Relaxed point defects in Ge4SSe3 (Pm)

Each is one defect in a periodic cell, named by the atoms that it adds and removes. Nearby atoms may have rearranged, and its site needn't be the most stable one. Unless it was free, the lattice is the bulk crystal's, which may come from another functional.

One S vacancy (Ge24S5Se18, charge +2), loosely relaxed in r2SCAN+rVV10:
47
Lattice="0.0419 -3.7514 -9.0535 0 -11.2542 0 -10.8236 0 -4.5137" pbc="T T T"
Se -9.141 -13.114 -11.384
Se -9.178 -9.354 -11.438
Se -9.179 -5.582 -11.414
Ge -6.69 -13.105 -10.723
Ge -6.656 -9.283 -10.719
Ge -6.74 -5.575 -10.706
Ge -1.271 -9.401 -9.568
Ge -1.282 -5.998 -9.177
Ge -1.235 -12.801 -9.132
Se -7.043 -11.197 -9.078
Se -7.153 -7.449 -9.052
Se -7.167 -3.714 -9.056
Se -3.742 -13.246 -9.037
Se -3.778 -9.409 -9.036
Se -3.784 -5.618 -9.038
Ge -9.516 -11.213 -8.527
Ge -9.636 -7.506 -8.454
Ge -9.656 -3.721 -8.479
Ge -4.158 -11.306 -7.404
Ge -4.085 -7.553 -7.33
Ge -4.082 -3.793 -7.259
S -1.7 -11.399 -6.917
S -1.61 -7.41 -6.916
Se -9.199 -9.377 -6.806
Se -9.266 -5.605 -6.806
Se -9.267 -1.805 -6.829
S -1.701 -3.746 -6.671
Ge -6.743 -1.916 -6.353
Ge -6.679 -9.248 -6.316
Ge -6.75 -5.575 -6.283
Ge -0.976 -9.418 -5.489
Ge -1.334 -13.138 -5.157
Ge -1.182 -5.603 -5.186
Se -6.96 -11.215 -4.667
Se -7.036 -7.452 -4.572
Se -7.082 -3.707 -4.599
Se -3.487 -9.457 -4.492
Se -3.77 -1.993 -4.476
Se -3.577 -5.719 -4.356
Ge -9.523 -3.718 -4.052
Ge -9.49 -11.216 -4.031
Ge -9.478 -7.52 -4.049
Ge -4.721 -11.264 -3.191
Ge -3.885 -7.645 -2.732
Ge -3.972 -3.822 -2.69
S -1.573 -7.561 -1.961
S -1.633 -3.753 -1.982

One S vacancy (Ge24S5Se18, charge -2), loosely relaxed in r2SCAN+rVV10:
47
Lattice="0.0419 -3.7514 -9.0535 0 -11.2542 0 -10.8236 0 -4.5137" pbc="T T T"
Ge -9.642 -11.286 -13.074
Ge -9.767 -3.757 -13.068
Ge -9.72 -7.493 -13.045
Se -9.179 -13.134 -11.403
Se -9.227 -9.39 -11.374
Se -9.246 -5.623 -11.379
Ge -6.619 -13.145 -10.857
Ge -6.718 -9.353 -10.852
Ge -6.679 -5.586 -10.849
Ge -1.395 -9.408 -9.61
Se -7.021 -11.27 -9.185
Se -7.038 -7.47 -9.159
Se -7.031 -3.724 -9.136
Se -3.557 -13.196 -9.031
Se -3.779 -9.437 -8.805
Ge -9.512 -11.247 -8.656
Ge -9.518 -7.492 -8.665
Se -3.791 -5.759 -8.727
Ge -9.526 -3.752 -8.621
Ge -3.849 -11.399 -7.196
Ge -3.905 -3.739 -7.245
Se -9.186 -9.354 -6.967
Ge -3.999 -7.627 -6.918
Se -9.239 -5.629 -6.931
Se -9.268 -1.856 -6.939
S -1.557 -3.764 -6.729
S -1.541 -11.23 -6.616
S -1.623 -7.521 -6.579
Ge -6.772 -5.574 -6.258
Ge -6.816 -1.824 -6.259
Ge -6.707 -9.369 -6.2
Ge -1.13 -13.154 -5.143
Ge -1.335 -5.616 -5.094
Ge -1.438 -9.406 -4.939
Se -7.262 -11.241 -4.581
Se -3.876 -9.392 -4.554
Se -7.17 -7.467 -4.59
Se -3.82 -5.551 -4.574
Se -7.235 -3.707 -4.608
Se -3.45 -1.697 -4.246
Ge -4.142 -7.513 -2.925
Ge -3.992 -3.667 -2.798
S -1.807 -7.393 -2.254
Ge -3.054 -11.377 -2.096
S -1.74 -3.807 -2.068
Ge -1.301 -9.512 -1.181
Ge -1.547 -1.807 -0.657

One S vacancy (Ge24S5Se18, charge +1, atomic moments summing to 0.5 μB), relaxed in r2SCAN+rVV10:
47
Lattice="0.0419 -3.7514 -9.0535 0 -11.2542 0 -10.8236 0 -4.5137" pbc="T T T"
Se -9.169 -13.111 -11.36
Se -9.246 -9.343 -11.408
Se -9.194 -5.589 -11.368
Ge -6.741 -9.304 -10.789
Ge -6.702 -13.077 -10.726
Ge -6.733 -5.6 -10.702
Ge -1.181 -12.998 -9.517
Se -7.053 -11.189 -9.097
Se -7.088 -7.477 -9.054
Se -7.087 -3.71 -9.055
Se -3.641 -13.236 -9.036
Se -3.681 -9.427 -9.012
Se -3.7 -5.687 -8.997
Ge -9.525 -11.24 -8.51
Ge -9.578 -7.504 -8.484
Ge -9.575 -3.718 -8.508
Ge -3.961 -11.324 -7.348
Ge -3.965 -7.57 -7.293
Ge -3.998 -3.824 -7.294
S -1.619 -11.346 -6.754
Se -9.184 -9.381 -6.809
Se -9.217 -5.6 -6.838
Se -9.185 -1.827 -6.822
S -1.597 -7.547 -6.69
S -1.663 -3.788 -6.642
Ge -6.675 -9.238 -6.269
Ge -6.675 -1.901 -6.28
Ge -6.732 -5.564 -6.223
Ge -1.176 -9.448 -5.198
Ge -1.271 -5.681 -5.11
Ge -1.322 -1.9 -5.11
Se -6.967 -11.212 -4.605
Se -7.135 -3.701 -4.565
Se -7.122 -7.451 -4.545
Se -3.807 -1.974 -4.478
Se -3.683 -9.453 -4.449
Se -3.705 -5.722 -4.407
Ge -9.499 -11.238 -3.984
Ge -9.598 -7.506 -4.008
Ge -9.656 -3.681 -4.041
Ge -4.721 -11.325 -3.083
Ge -3.96 -7.607 -2.714
Ge -4.003 -3.816 -2.728
S -1.652 -3.726 -2.162
S -1.602 -7.535 -2.088
Ge -1.326 -1.793 -0.708
Ge -1.281 -5.57 -0.615

One S vacancy (Ge24S5Se18, charge -1, atomic moments summing to 0.6 μB), relaxed in r2SCAN+rVV10:
47
Lattice="0.0419 -3.7514 -9.0535 0 -11.2542 0 -10.8236 0 -4.5137" pbc="T T T"
Ge -9.645 -7.49 -13.054
Ge -9.68 -11.262 -13.037
Ge -9.686 -3.739 -13.044
Se -9.233 -13.114 -11.369
Se -9.264 -9.355 -11.354
Se -9.245 -5.608 -11.376
Ge -6.692 -13.085 -10.809
Ge -6.75 -9.34 -10.81
Ge -6.719 -5.582 -10.792
Ge -1.333 -9.386 -9.622
Ge -1.444 -5.62 -9.622
Se -3.571 -13.454 -9.296
Se -7.097 -11.23 -9.125
Se -7.084 -7.466 -9.117
Se -7.074 -3.696 -9.118
Se -3.76 -9.488 -8.87
Se -3.816 -5.821 -8.811
Ge -9.57 -7.445 -8.672
Ge -9.597 -11.3 -8.635
Ge -9.578 -3.73 -8.597
Ge -3.858 -11.534 -7.4
Ge -4.026 -3.776 -7.369
Se -9.264 -9.354 -6.989
Ge -4.021 -7.681 -7.002
Se -9.262 -5.61 -6.908
Se -9.294 -1.851 -6.887
S -1.617 -11.292 -6.662
S -1.69 -3.763 -6.719
S -1.66 -7.533 -6.625
Ge -6.796 -5.581 -6.259
Ge -6.758 -9.352 -6.192
Ge -6.807 -1.817 -6.244
Ge -1.384 -5.597 -5.116
Ge -1.268 -1.926 -5.147
Ge -1.448 -9.382 -5.027
Se -7.235 -11.218 -4.56
Se -7.217 -7.464 -4.59
Se -7.187 -3.707 -4.585
Se -3.865 -9.419 -4.483
Se -3.827 -5.565 -4.499
Se -3.542 -1.642 -4.121
Ge -4.071 -7.544 -2.869
Ge -4.011 -3.675 -2.743
S -1.669 -7.363 -2.274
Ge -2.439 -11.261 -2.096
S -1.709 -3.769 -2.062
Ge -0.919 -9.325 -1.135

One Se vacancy (Ge24S6Se17, charge +2), loosely relaxed in r2SCAN+rVV10:
47
Lattice="0.0419 -3.7514 -9.0535 0 -11.2542 0 -10.8236 0 -4.5137" pbc="T T T"
Se -9.259 -9.461 -11.5
Se -9.327 -5.509 -11.506
Ge -6.758 -9.316 -10.851
Ge -6.846 -5.51 -10.822
Ge -6.019 -13.099 -10.404
Ge -1.359 -5.627 -9.635
Se -7.186 -7.424 -9.196
Se -7.003 -11.164 -9.089
Se -7.193 -3.697 -9.054
Se -3.733 -9.417 -8.971
Se -3.771 -5.662 -8.989
Se -3.799 -13.171 -8.904
Ge -9.469 -11.299 -8.583
Ge -9.627 -7.508 -8.554
Ge -9.69 -3.702 -8.335
Ge -4.006 -7.542 -7.276
Ge -4.018 -11.222 -7.214
Ge -4.073 -3.852 -7.232
Se -9.17 -9.392 -6.941
S -1.669 -11.33 -6.711
S -1.651 -7.519 -6.73
Se -9.242 -5.699 -6.709
S -1.722 -3.749 -6.719
Se -9.108 -1.776 -6.704
Ge -6.659 -9.349 -6.259
Ge -6.645 -5.58 -6.136
Ge -6.544 -1.832 -6.055
Ge -1.231 -9.418 -5.199
Ge -1.262 -5.64 -5.202
Ge -1.354 -1.921 -5.143
Se -7.124 -11.132 -4.494
Se -3.675 -9.415 -4.482
Se -7.048 -7.544 -4.488
Se -3.708 -5.675 -4.454
Se -7.102 -3.734 -4.458
Ge -9.658 -0.264 -4.46
Ge -9.546 -7.261 -4.421
Se -3.785 -1.92 -4.427
Ge -9.632 -3.748 -4.023
Ge -4.018 -11.259 -2.773
Ge -3.975 -7.553 -2.793
Ge -4.041 -3.825 -2.73
S -1.701 -11.267 -2.165
S -1.667 -7.538 -2.142
S -1.683 -3.772 -2.118
Ge -1.333 -9.412 -0.618
Ge -1.353 -5.653 -0.568

One Se vacancy (Ge24S6Se17, charge -2), loosely relaxed in r2SCAN+rVV10:
47
Lattice="0.0419 -3.7514 -9.0535 0 -11.2542 0 -10.8236 0 -4.5137" pbc="T T T"
Se -9.133 -13.035 -11.598
Se -9.091 -9.365 -11.494
Se -8.666 -5.431 -11.171
Ge -6.766 -13.265 -10.775
Ge -6.677 -9.397 -10.62
Ge -1.357 -13.206 -9.519
Ge -1.324 -5.729 -9.522
Ge -1.406 -9.491 -9.434
Ge -7.462 -3.955 -9.286
Se -7.158 -11.39 -9.09
Se -3.89 -9.497 -8.982
Se -7.072 -7.55 -8.997
Se -3.801 -5.683 -8.967
Se -3.823 -13.251 -8.916
Ge -9.524 -7.559 -8.609
Ge -9.83 -3.742 -8.592
Ge -9.63 -11.322 -8.549
Ge -4.066 -7.58 -7.292
Ge -4.045 -11.355 -7.212
Ge -3.97 -3.874 -7.199
S -1.671 -11.265 -6.851
Se -9.387 -5.64 -6.886
Se -9.369 -1.924 -6.85
Se -9.385 -9.442 -6.844
S -1.694 -7.576 -6.811
S -1.55 -3.882 -6.783
Ge -6.859 -5.453 -6.716
Ge -6.858 -9.317 -6.554
Ge -6.844 -1.829 -6.379
Ge -1.22 -9.447 -5.312
Ge -0.958 -2.051 -5.282
Ge -1.12 -5.672 -5.202
Se -7.019 -7.431 -4.87
Se -7.035 -11.22 -4.712
Se -6.937 -3.755 -4.743
Se -3.627 -9.45 -4.467
Se -3.42 -1.982 -4.462
Se -3.577 -5.692 -4.417
Ge -9.42 -7.431 -4.324
Ge -9.434 -0.103 -3.956
Ge -9.24 -3.569 -3.867
Ge -3.944 -11.358 -2.814
Ge -4.005 -7.584 -2.764
Ge -3.99 -3.802 -2.768
S -1.682 -11.309 -2.043
S -1.714 -7.579 -2.009
S -1.739 -3.853 -1.987

One Se vacancy (Ge24S6Se17, charge +1, atomic moments summing to 0.5 μB), loosely relaxed in r2SCAN+rVV10:
47
Lattice="0.0419 -3.7514 -9.0535 0 -11.2542 0 -10.8236 0 -4.5137" pbc="T T T"
Ge -9.459 -11.532 -13.01
Ge -9.587 -7.509 -13.046
Se -9.244 -9.487 -11.441
Se -9.275 -5.487 -11.438
Ge -6.763 -9.341 -10.824
Ge -6.791 -5.535 -10.819
Ge -5.998 -13.085 -10.481
Se -7.153 -7.441 -9.174
Se -7.015 -11.207 -9.113
Se -7.058 -3.704 -9.075
Se -3.704 -9.42 -8.975
Se -3.725 -5.689 -8.994
Se -3.818 -13.185 -8.945
Ge -9.501 -11.289 -8.589
Ge -9.601 -7.462 -8.565
Ge -9.56 -3.674 -8.51
Ge -4.007 -7.552 -7.282
Ge -4.028 -11.235 -7.239
Ge -4.068 -3.889 -7.249
Se -9.217 -9.371 -6.932
Se -9.317 -5.601 -6.84
Se -9.258 -1.804 -6.79
S -1.674 -11.321 -6.737
S -1.654 -7.528 -6.708
S -1.707 -3.764 -6.727
Ge -6.716 -9.322 -6.286
Ge -6.806 -5.57 -6.215
Ge -6.79 -1.8 -6.171
Ge -1.233 -9.422 -5.184
Ge -1.278 -5.652 -5.175
Ge -1.32 -1.918 -5.176
Se -7.069 -7.506 -4.556
Se -7.116 -11.115 -4.521
Se -3.69 -9.432 -4.489
Se -3.737 -5.66 -4.45
Se -7.157 -3.707 -4.523
Se -3.754 -1.928 -4.434
Ge -9.565 -11.022 -3.99
Ge -4.014 -11.295 -2.793
Ge -3.977 -7.552 -2.805
Ge -4.01 -3.803 -2.714
S -1.7 -11.274 -2.19
S -1.675 -7.544 -2.162
S -1.662 -3.773 -2.127
Ge -1.364 -9.416 -0.66
Ge -1.276 -5.668 -0.578
Ge -1.309 -1.88 -0.592

One Se vacancy (Ge24S6Se17, charge -1, atomic moments summing to 0.6 μB), relaxed in r2SCAN+rVV10:
47
Lattice="0.0419 -3.7514 -9.0535 0 -11.2542 0 -10.8236 0 -4.5137" pbc="T T T"
Ge -9.293 -7.377 -12.936
Se -9.141 -13.077 -11.578
Se -9.112 -9.382 -11.433
Se -8.874 -5.419 -11.247
Ge -6.704 -13.233 -10.902
Ge -6.675 -9.36 -10.613
Ge -1.322 -13.202 -9.59
Ge -1.319 -9.453 -9.56
Ge -1.316 -5.691 -9.588
Ge -7.481 -4.066 -9.532
Se -7.117 -11.404 -9.115
Se -3.779 -9.484 -8.96
Se -7.087 -7.497 -9.01
Se -3.773 -5.691 -8.971
Se -3.786 -13.242 -8.946
Ge -9.576 -11.349 -8.56
Ge -9.527 -7.577 -8.575
Ge -9.765 -3.824 -8.508
Ge -3.992 -7.58 -7.272
Ge -4 -11.355 -7.236
Ge -3.972 -3.859 -7.223
Se -9.332 -9.452 -6.857
Se -9.278 -1.959 -6.854
S -1.632 -11.305 -6.772
S -1.628 -7.555 -6.755
Se -9.388 -5.651 -6.823
S -1.582 -3.842 -6.742
Ge -6.805 -9.309 -6.535
Ge -6.892 -5.499 -6.475
Ge -6.785 -1.85 -6.333
Ge -1.219 -9.442 -5.229
Ge -1.162 -5.666 -5.17
Ge -1.143 -1.976 -5.218
Se -6.985 -7.424 -4.808
Se -7.011 -11.212 -4.693
Se -6.98 -3.73 -4.632
Se -3.651 -9.444 -4.482
Se -3.595 -1.968 -4.466
Se -3.631 -5.692 -4.447
Ge -9.446 -7.456 -4.215
Ge -9.468 -0.062 -4.062
Ge -3.987 -11.327 -2.81
Ge -4.008 -7.577 -2.78
Ge -4.022 -3.826 -2.772
S -1.69 -11.308 -2.112
S -1.693 -7.566 -2.079
S -1.726 -3.826 -2.073

One Ge vacancy (Ge23S6Se18, charge -2), relaxed in r2SCAN+rVV10:
47
Lattice="0.0419 -3.7514 -9.0535 0 -11.2542 0 -10.8236 0 -4.5137" pbc="T T T"
Ge -9.628 -14.972 -13.017
Se -9.214 -13.119 -11.397
Se -9.184 -9.366 -11.384
Se -9.161 -5.608 -11.356
Ge -6.719 -9.417 -10.634
Ge -6.678 -5.5 -10.615
Ge -1.319 -13.171 -9.586
Ge -1.325 -9.398 -9.584
Ge -1.306 -5.66 -9.613
Se -7.065 -11.285 -9.095
Se -7.126 -7.473 -9.027
Se -7.022 -3.658 -9.046
Se -3.764 -13.163 -8.947
Se -3.783 -9.421 -8.921
Se -3.768 -5.67 -8.937
Ge -9.459 -11.23 -8.591
Ge -9.443 -3.753 -8.605
Ge -9.603 -7.487 -8.548
Ge -4 -11.322 -7.21
Ge -4.021 -7.543 -7.225
Ge -4 -3.768 -7.24
Se -9.364 -5.598 -6.853
Se -9.277 -1.861 -6.89
S -1.593 -11.232 -6.771
Se -9.326 -9.349 -6.838
S -1.609 -3.817 -6.775
S -1.644 -7.515 -6.713
Ge -6.861 -5.572 -6.367
Ge -6.842 -9.358 -6.308
Ge -6.815 -1.781 -6.263
Ge -0.824 -13.138 -5.381
Ge -1.195 -9.406 -5.188
Ge -1.225 -5.636 -5.175
Se -7.194 -11.193 -4.569
Se -7.13 -7.478 -4.605
Se -7.101 -3.718 -4.618
Se -3.659 -9.426 -4.477
Se -3.683 -5.652 -4.469
Se -3.527 -1.908 -4.45
Ge -9.596 -7.542 -4.006
Ge -9.531 -3.737 -3.993
Ge -4.039 -11.335 -2.815
Ge -4.031 -7.536 -2.792
Ge -4.033 -3.734 -2.806
S -1.724 -11.268 -2.091
S -1.725 -7.519 -2.087
S -1.717 -3.787 -2.1

One interstitial S atom (Ge24S7Se18, charge -2), loosely relaxed in r2SCAN+rVV10:
49
Lattice="0.0419 -3.7514 -9.0535 0 -11.2542 0 -10.8236 0 -4.5137" pbc="T T T"
Ge -9.725 -11.225 -13.045
Ge -9.636 -7.486 -13.05
Ge -9.795 -3.759 -13.046
Se -9.539 -13.115 -11.422
Se -9.143 -9.341 -11.396
Se -9.178 -5.617 -11.391
Ge -6.626 -5.544 -10.871
Ge -6.716 -13.067 -10.805
Ge -6.579 -9.341 -10.806
S -4.431 -13.278 -10.025
Se -6.948 -7.429 -9.17
Se -7.132 -3.7 -9.155
Se -7.048 -11.212 -9.094
Se -3.763 -9.417 -9.036
Se -3.699 -5.645 -8.957
Ge -9.554 -11.257 -8.758
Ge -9.483 -7.392 -8.85
Ge -9.612 -3.717 -8.693
Se -2.449 -13.204 -7.961
Ge -3.981 -7.51 -7.298
Se -9.249 -9.299 -7.153
Ge -3.746 -11.164 -7.131
Se -9.269 -5.601 -7.02
Se -9.306 -1.838 -6.989
Ge -3.749 -3.933 -6.804
S -1.683 -7.523 -6.561
S -1.517 -10.73 -6.545
S -1.43 -4.31 -6.512
Ge -6.838 -9.316 -6.28
Ge -6.818 -5.595 -6.286
Ge -6.836 -1.797 -6.312
Ge -1.237 -13.157 -5.657
Ge -1.428 -9.185 -4.871
Ge -1.453 -5.873 -4.835
Se -3.774 -1.991 -4.769
Se -7.349 -11.179 -4.649
Se -7.302 -7.466 -4.642
Se -3.968 -5.714 -4.589
Se -7.218 -3.7 -4.643
Se -3.897 -9.349 -4.41
Ge -4.132 -3.723 -3.048
Ge -4.066 -11.211 -2.644
Ge -4.123 -7.696 -2.454
S -1.806 -3.825 -2.337
S -1.702 -11.289 -2.209
S -1.735 -7.577 -2.072
Ge -0.732 -9.455 -0.874
Ge -1.4 -5.604 -0.676
Ge -1.381 -1.979 -0.728

One interstitial S atom (Ge24S7Se18, charge -1, atomic moments summing to 0.7 μB), loosely relaxed in r2SCAN+rVV10:
49
Lattice="0.0419 -3.7514 -9.0535 0 -11.2542 0 -10.8236 0 -4.5137" pbc="T T T"
Ge -9.702 -11.215 -13.055
Ge -9.634 -7.482 -13.051
Ge -9.762 -3.757 -13.049
Se -9.517 -13.104 -11.418
Se -9.152 -9.341 -11.397
Se -9.183 -5.615 -11.388
Ge -6.651 -5.538 -10.856
Ge -6.766 -13.08 -10.78
Ge -6.6 -9.329 -10.816
S -4.432 -13.37 -10.084
Se -6.962 -7.425 -9.165
Se -7.044 -11.209 -9.102
Se -7.169 -3.703 -9.141
Se -3.768 -9.396 -9.028
Se -3.696 -5.629 -8.919
Ge -9.491 -7.393 -8.825
Ge -9.553 -11.258 -8.739
Ge -9.644 -3.709 -8.652
Se -2.571 -13.196 -8.057
Ge -3.977 -7.51 -7.276
Ge -3.76 -11.133 -7.142
Se -9.251 -9.304 -7.136
Se -9.287 -5.6 -6.998
Se -9.305 -1.832 -6.961
Ge -3.719 -3.949 -6.824
S -1.514 -10.765 -6.58
S -1.663 -7.511 -6.577
S -1.411 -4.248 -6.511
Ge -6.836 -9.31 -6.277
Ge -6.841 -5.59 -6.286
Ge -6.839 -1.79 -6.303
Ge -1.249 -13.152 -5.567
Ge -1.397 -9.196 -4.911
Ge -1.434 -5.856 -4.843
Se -3.778 -2.004 -4.779
Se -7.327 -11.168 -4.633
Se -7.284 -7.473 -4.621
Se -3.95 -5.707 -4.594
Se -7.22 -3.695 -4.641
Se -3.883 -9.368 -4.426
Ge -4.115 -3.741 -3.028
Ge -4.019 -11.261 -2.725
Ge -4.118 -7.712 -2.488
S -1.795 -3.814 -2.305
S -1.685 -11.303 -2.228
S -1.741 -7.574 -2.082
Ge -0.73 -9.444 -0.889
Ge -1.392 -5.614 -0.658
Ge -1.364 -1.962 -0.717

One interstitial Se atom (Ge24S6Se19, charge -2), relaxed in r2SCAN+rVV10:
49
Lattice="0.0419 -3.7514 -9.0535 0 -11.2542 0 -10.8236 0 -4.5137" pbc="T T T"
Ge -9.525 -14.934 -13.039
Se -8.815 -9.33 -11.494
Se -9.29 -5.628 -11.392
Se -9.198 -13.038 -11.346
Ge -6.727 -13.09 -10.698
Ge -6.819 -5.531 -10.717
Ge -6.349 -9.341 -10.629
Ge -1.413 -13.187 -9.553
Ge -1.455 -5.609 -9.494
Se -6.918 -11.2 -9.057
Se -6.946 -7.447 -9.055
Se -3.892 -13.261 -8.981
Se -3.927 -5.621 -8.978
Se -7.206 -3.683 -8.981
Se -3.678 -9.398 -8.874
Ge -9.527 -7.647 -8.463
Ge -9.514 -11.229 -8.42
Ge -9.64 -3.731 -8.268
Ge -4.062 -11.359 -7.26
Ge -4.206 -7.478 -7.292
Ge -4.099 -3.807 -7.199
S -1.748 -11.66 -6.893
Se -8.945 -9.387 -6.739
Ge -0.678 -9.382 -6.75
S -1.872 -7.204 -6.725
Se -9.148 -5.615 -6.676
S -1.743 -3.783 -6.553
Se -9.316 -1.928 -6.488
Ge -6.665 -5.539 -6.172
Ge -6.801 -1.785 -6.185
Ge -6.296 -9.357 -5.987
Ge -1.414 -1.889 -5.051
Ge -1.357 -5.649 -5.032
Se -6.916 -7.443 -4.45
Se -6.941 -3.66 -4.48
Se -7.061 -11.238 -4.428
Se -0.574 -9.541 -4.394
Se -3.852 -9.401 -4.436
Se -3.861 -1.883 -4.443
Se -3.787 -5.647 -4.325
Ge -9.434 -3.697 -4.201
Ge -9.386 -7.479 -4.071
Ge -4.166 -11.22 -2.74
Ge -4.168 -7.606 -2.718
Ge -4.09 -3.733 -2.691
S -1.762 -3.692 -2.097
S -1.827 -11.337 -2.035
S -1.833 -7.545 -2.033
Ge -1.303 -5.638 -0.623

One interstitial Se atom (Ge24S6Se19, charge -1, atomic moments summing to 0.7 μB), relaxed in r2SCAN+rVV10:
49
Lattice="0.0419 -3.7514 -9.0535 0 -11.2542 0 -10.8236 0 -4.5137" pbc="T T T"
Ge -9.55 -14.894 -13.03
Se -8.823 -9.277 -11.436
Se -9.194 -12.983 -11.347
Se -9.284 -5.584 -11.344
Ge -6.703 -13.068 -10.752
Ge -6.797 -5.509 -10.718
Ge -6.341 -9.231 -10.605
Ge -1.46 -13.232 -9.514
Ge -1.478 -5.685 -9.428
Se -3.956 -13.302 -9.055
Se -6.84 -11.168 -9.076
Se -7.039 -7.381 -8.991
Se -7.189 -3.641 -9.033
Se -3.688 -9.403 -8.861
Se -3.934 -5.733 -8.898
Ge -9.664 -3.698 -8.456
Ge -9.531 -7.54 -8.401
Ge -9.308 -11.052 -8.321
Ge -4.152 -11.411 -7.333
Ge -4.052 -7.555 -7.154
Ge -4.133 -3.839 -7.223
S -1.833 -11.746 -7.023
Se -9.19 -5.552 -6.778
Ge -0.683 -9.565 -6.711
Se -8.912 -9.271 -6.654
S -1.739 -7.303 -6.654
Se -9.374 -1.796 -6.734
S -1.79 -3.815 -6.634
Ge -6.674 -5.516 -6.225
Ge -6.832 -1.721 -6.236
Ge -6.245 -9.315 -5.944
Ge -1.433 -13.098 -5.101
Ge -1.336 -5.589 -5.055
Se -7.029 -3.614 -4.573
Se -3.871 -1.881 -4.456
Se -7.083 -11.219 -4.419
Se -3.779 -9.417 -4.364
Se -6.874 -7.371 -4.434
Se -0.694 -10.063 -4.349
Se -3.757 -5.655 -4.346
Ge -9.345 -7.424 -4.065
Ge -9.483 -3.677 -4.047
Ge -4.202 -11.268 -2.704
Ge -4.09 -7.581 -2.69
Ge -4.057 -3.731 -2.715
S -1.762 -7.569 -2.051
S -1.741 -3.714 -2.101
S -1.916 -11.43 -1.938
Ge -1.311 -5.653 -0.63

One interstitial Ge atom (Ge25S6Se18, charge +4), relaxed in r2SCAN+rVV10:
49
Lattice="0.0419 -3.7514 -9.0535 0 -11.2542 0 -10.8236 0 -4.5137" pbc="T T T"
Ge -9.599 -11.351 -13.053
Ge -9.567 -14.967 -12.99
Ge -9.575 -7.467 -12.948
Se -9.185 -13.109 -11.314
Se -9.318 -9.388 -11.277
Se -9.285 -5.599 -11.33
Ge -6.69 -13.094 -10.69
Ge -6.774 -5.612 -10.678
Ge -5.952 -9.293 -10.324
Ge -1.433 -13.195 -9.434
Se -6.936 -11.264 -8.96
Se -3.686 -9.442 -9.038
Se -3.592 -5.625 -8.984
Se -7.121 -3.729 -9.048
Se -6.983 -7.39 -8.912
Se -3.851 -13.182 -8.826
Ge -9.43 -11.267 -8.567
Ge -9.48 -7.536 -8.554
Ge -9.612 -3.665 -8.599
Ge -4.163 -11.205 -7.274
Ge -3.997 -7.558 -7.344
Ge -4.021 -3.844 -7.159
Se -9.256 -5.562 -6.897
Se -9.251 -1.837 -6.864
S -1.699 -11.345 -6.8
Se -9.323 -9.372 -6.844
S -1.594 -7.496 -6.809
S -1.651 -3.734 -6.56
Ge -6.771 -1.918 -6.252
Ge -6.836 -9.255 -6.249
Ge -6.736 -5.569 -6.109
Ge -0.781 -9.442 -5.94
Ge -1.21 -5.598 -5.066
Ge -1.379 -1.875 -5.009
Se -7.106 -11.224 -4.618
Se -3.923 -9.408 -4.521
Se -7.167 -7.454 -4.473
Se -3.912 -2.011 -4.512
Se -3.689 -5.681 -4.419
Se -7.21 -3.734 -4.446
Ge -1.687 -9.551 -3.605
Ge -4.897 -11.394 -3.058
Ge -4.205 -7.521 -2.775
Ge -3.956 -3.808 -2.729
S -1.776 -7.76 -2.207
S -1.501 -3.611 -2.232
S -2.072 -11.195 -2.052
Ge -0.513 -5.248 -0.829
Ge -1.188 -1.871 -0.604

One interstitial Ge atom (Ge25S6Se18, charge +2), loosely relaxed in r2SCAN+rVV10:
49
Lattice="0.0419 -3.7514 -9.0535 0 -11.2542 0 -10.8236 0 -4.5137" pbc="T T T"
Ge -9.664 -3.793 -13.05
Se -9.177 -13.122 -11.477
Se -9.129 -9.375 -11.483
Se -9.172 -5.61 -11.374
Ge -6.72 -5.582 -10.664
Ge -6.434 -9.288 -10.58
Ge -6.068 -13.066 -10.361
Ge -1.427 -13.107 -9.559
Ge -1.445 -5.732 -9.446
Se -3.804 -9.399 -8.951
Se -7.125 -7.455 -8.997
Se -7.054 -3.726 -8.992
Se -6.921 -11.149 -8.93
Se -3.873 -13.14 -8.803
Se -3.897 -5.768 -8.776
Ge -9.419 -11.246 -8.617
Ge -9.633 -7.495 -8.555
Ge -9.591 -3.716 -8.593
Ge -3.993 -11.197 -7.165
Ge -3.948 -7.643 -7.085
Ge -4.02 -3.854 -7.073
S -1.513 -11.252 -6.995
Se -9.345 -9.366 -6.884
Se -9.336 -5.575 -6.915
S -1.579 -3.841 -6.86
Se -9.324 -1.828 -6.9
S -1.497 -7.455 -6.831
Ge -6.808 -9.246 -6.363
Ge -6.806 -5.582 -6.269
Ge -6.83 -1.883 -6.331
Ge -0.603 -13.162 -5.692
Ge -0.561 -9.323 -5.649
Ge -1.158 -5.623 -5.219
Se -7.199 -11.192 -4.703
Se -7.112 -7.476 -4.567
Se -7.135 -3.708 -4.601
Se -3.638 -5.672 -4.525
Se -3.768 -9.503 -4.419
Se -3.783 -1.795 -4.42
Ge -9.605 -7.525 -4.126
Ge -9.598 -3.717 -4.066
Ge -1.889 -11.256 -3.953
Ge -5.105 -11.303 -3.138
Ge -4.019 -7.535 -2.818
Ge -4.025 -3.768 -2.813
S -1.754 -7.56 -2.122
S -1.754 -3.73 -2.113
S -2.289 -11.313 -1.681
Ge -1.391 -5.646 -0.597
